Relaxed structures: Fm-3m YN(100) on R-3c AlF3(01-12)

2 cells of YN(100) on 1 of AlF3(01-12), with [010] along [2-1-10]; the film is strained by +2.3% and −1.9% in the plane and +0.2% along its normal. The learned potential PET-MAD placed the film on the substrate, for up to three pairs of terminations. DFT then relaxed up to 6 Å on each side of the interface, with the rest of the substrate held and the rest of the film rigid, and the same atoms of each slab alone.

The interface (12 Al, 36 F, 20 N and 20 Y atoms), relaxed in r2SCAN+rVV10:
88
Lattice="4.7951 0 0 0 4.9969 0 0 0 60.48" pbc="T T F"
F 4.311 1.122 7.636
F 1.519 2.048 9.017
F 1.106 4.502 8.962
Al 0.034 0.986 9.218
Al 2.393 3.463 9.566
F 3.85 2.482 9.728
F 3.426 4.879 9.679
F 0.468 0.884 11.071
F 1.852 3.39 11.21
F 3.352 1.811 12.512
F 3.835 4.304 12.509
Al 0.007 0.793 12.831
Al 2.402 3.288 12.91
F 0.957 2.273 13.228
F 1.441 4.771 13.228
F 4.311 0.692 14.607
F 2.882 3.191 14.607
F 1.441 1.61 15.986
F 0.957 4.108 15.986
Al 0 0.593 16.336
Al 2.398 3.092 16.336
F 3.839 2.075 16.685
F 3.354 4.573 16.685
F 0.484 0.494 18.064
F 1.913 2.993 18.064
F 3.354 1.412 19.444
F 3.839 3.911 19.444
Al 0 0.395 19.793
Al 2.398 2.894 19.793
F 0.957 1.877 20.142
F 1.441 4.376 20.142
F 4.311 0.297 21.521
F 2.882 2.795 21.521
F 1.452 1.214 22.899
F 0.962 3.703 22.903
Al 0.006 0.195 23.223
Al 2.4 2.692 23.289
F 3.846 1.673 23.613
F 3.364 4.176 23.614
F 0.528 0.094 24.935
F 1.919 2.596 25.041
F 3.336 1.009 26.402
F 3.759 3.593 26.415
Al 4.783 0.016 26.592
Al 2.351 2.501 26.861
F 0.892 1.431 27.111
F 1.293 3.968 27.146
F 2.891 2.409 28.453
Y 2.962 2.448 30.85
Y 0.563 4.945 30.939
N 2.969 4.943 30.94
N 0.559 2.449 30.961
Y 0.559 2.447 33.291
N 2.955 2.447 33.3
N 0.56 4.946 33.267
Y 2.957 4.946 33.296
N 0.559 2.447 35.737
Y 2.956 2.447 35.737
Y 0.559 4.946 35.737
N 2.956 4.946 35.737
Y 0.559 2.447 38.185
N 2.956 2.447 38.185
N 0.559 4.946 38.185
Y 2.956 4.946 38.185
N 0.559 2.447 40.633
Y 2.956 2.447 40.633
Y 0.559 4.946 40.633
N 2.956 4.946 40.633
Y 0.559 2.447 43.08
N 2.956 2.447 43.08
N 0.559 4.946 43.08
Y 2.956 4.946 43.08
N 0.559 2.447 45.528
Y 2.956 2.447 45.528
Y 0.559 4.946 45.528
N 2.956 4.946 45.528
Y 0.559 2.447 47.976
N 2.956 2.447 47.976
N 0.559 4.946 47.976
Y 2.956 4.946 47.976
N 0.557 2.446 50.445
Y 2.957 2.448 50.427
Y 0.559 4.946 50.427
N 2.955 4.944 50.445
Y 0.558 2.443 52.807
N 2.955 2.444 52.77
N 0.557 4.943 52.77
Y 2.955 4.942 52.807

The strained slab of Fm-3m YN(100) alone (20 N and 20 Y atoms), relaxed in r2SCAN+rVV10:
40
Lattice="4.7951 0 0 0 4.9969 0 0 0 35.84" pbc="T T F"
N 0.493 2.47 7.021
Y 2.892 2.456 6.975
Y 0.495 4.955 6.975
N 2.891 4.969 7.02
N 2.892 2.463 9.338
N 0.494 4.962 9.338
Y 0.494 2.457 9.357
Y 2.892 4.956 9.357
N 0.494 2.461 11.801
Y 2.892 2.461 11.801
Y 0.494 4.96 11.801
N 2.892 4.96 11.801
Y 0.494 2.461 14.249
N 2.892 2.461 14.249
N 0.494 4.96 14.249
Y 2.892 4.96 14.249
N 0.494 2.461 16.697
Y 2.892 2.461 16.697
Y 0.494 4.96 16.697
N 2.892 4.96 16.697
Y 0.494 2.461 19.145
N 2.892 2.461 19.145
N 0.494 4.96 19.145
Y 2.892 4.96 19.145
N 0.494 2.461 21.593
Y 2.892 2.461 21.593
Y 0.494 4.96 21.593
N 2.892 4.96 21.593
Y 0.494 2.461 24.041
N 2.892 2.461 24.041
N 0.494 4.96 24.041
Y 2.892 4.96 24.041
N 0.493 2.459 26.509
Y 2.893 2.461 26.492
Y 0.495 4.96 26.492
N 2.89 4.958 26.509
N 2.89 2.458 28.835
N 0.493 4.957 28.835
Y 0.494 2.457 28.872
Y 2.891 4.955 28.872
